Relaxed crystal structures

GeAs (P63/mmc), relaxed in HSE06+D3:
{"group": "P6_3/mmc", "cell": {"a": 3.729, "c": 15.248}, "sites": [["Ge", "4f", "1/3", "2/3", 0.1702], ["As", "4f", "1/3", "2/3", 0.5966]]}

CuSe (P63/mmc), relaxed in HSE06+D3:
{"group": "P6_3/mmc", "cell": {"a": 4.039, "c": 10.974}, "sites": [["Cu", "4f", "1/3", "2/3", 0.6089], ["Se", "4f", "1/3", "2/3", 0.1362]]}

CdI (P63/mmc), relaxed in r2SCAN+rVV10:
{"group": "P6_3/mmc", "cell": {"a": 4.253, "c": 18.871}, "sites": [["Cd", "4f", "1/3", "2/3", 0.1796], ["I", "4f", "1/3", "2/3", 0.5919]]}

CdI (P63/mmc), relaxed in HSE06+D3:
{"group": "P6_3/mmc", "cell": {"a": 4.202, "c": 18.614}, "sites": [["Cd", "4f", "1/3", "2/3", 0.1788], ["I", "4f", "1/3", "2/3", 0.5897]]}

ZnI (P63/mmc), relaxed in HSE06+D3:
{"group": "P6_3/mmc", "cell": {"a": 4.045, "c": 17.435}, "sites": [["Zn", "4f", "1/3", "2/3", 0.1825], ["I", "4f", "1/3", "2/3", 0.5976]]}

HgI (P63/mmc), relaxed in HSE06+D3:
{"group": "P6_3/mmc", "cell": {"a": 4.23, "c": 18.452}, "sites": [["Hg", "4f", "1/3", "2/3", 0.1792], ["I", "4f", "1/3", "2/3", 0.5889]]}

MgI (P63/mmc), relaxed in r2SCAN+rVV10:
{"group": "P6_3/mmc", "cell": {"a": 4.175, "c": 19.309}, "sites": [["Mg", "4f", "1/3", "2/3", 0.1764], ["I", "4f", "1/3", "2/3", 0.5922]]}

TlS (P63/mmc), relaxed in r2SCAN+rVV10:
{"group": "P6_3/mmc", "cell": {"a": 3.987, "c": 16.201}, "sites": [["Tl", "4f", "1/3", "2/3", 0.1625], ["S", "4f", "1/3", "2/3", 0.5879]]}

ZnSb (P63/mmc), relaxed in r2SCAN+rVV10:
{"group": "P6_3/mmc", "cell": {"a": 4.475, "c": 12.74}, "sites": [["Zn", "4f", "1/3", "2/3", 0.6114], ["Sb", "4f", "1/3", "2/3", 0.1357]]}

CdBr (P63/mmc), relaxed in HSE06+D3:
{"group": "P6_3/mmc", "cell": {"a": 3.95, "c": 17.661}, "sites": [["Cd", "4f", "1/3", "2/3", 0.175], ["Br", "4f", "1/3", "2/3", 0.5873]]}
